Relaxed crystal structures

Y2Al2Ge3 (C2/m), relaxed in r2SCAN:
{"group": "C2/m", "cell": {"a": 15.188, "b": 4.14, "c": 11.737, "beta": 126.07}, "sites": [["Y", "4i", 0.1018, 0, 0.4511], ["Y", "4i", 0.2302, 0, 0.8347], ["Al", "4i", 0.0914, 0, 0.163], ["Al", "4i", 0.4525, 0, 0.1864], ["Ge", "4i", 0.1157, 0, 0.9674], ["Ge", "4i", 0.3371, 0, 0.6823], ["Ge", "4i", 0.4154, 0, 0.3738]]}

Sr5Al6 (P-6m2), relaxed in r2SCAN:
{"group": "P-6m2", "cell": {"a": 5.836, "c": 10.794}, "sites": [["Sr", "1a", 0, 0, 0], ["Sr", "2h", "1/3", "2/3", 0.3267], ["Sr", "2i", "2/3", "1/3", 0.192], ["Al", "1c", "1/3", "2/3", 0], ["Al", "2g", 0, 0, 0.3074], ["Al", "3k", 0.8274, 0.1726, 0.5]]}

Sr5Al6 (C2/m), relaxed in r2SCAN:
{"group": "C2/m", "cell": {"a": 16.701, "b": 4.5, "c": 9.586, "beta": 97.36}, "sites": [["Sr", "2a", 0, 0, 0], ["Sr", "4i", 0.1532, 0, 0.7371], ["Sr", "4i", 0.4088, 0, 0.6694], ["Al", "4i", 0.201, 0, 0.1511], ["Al", "4i", 0.3314, 0, -0.0037], ["Al", "4i", 0.2386, 0, 0.4317]]}
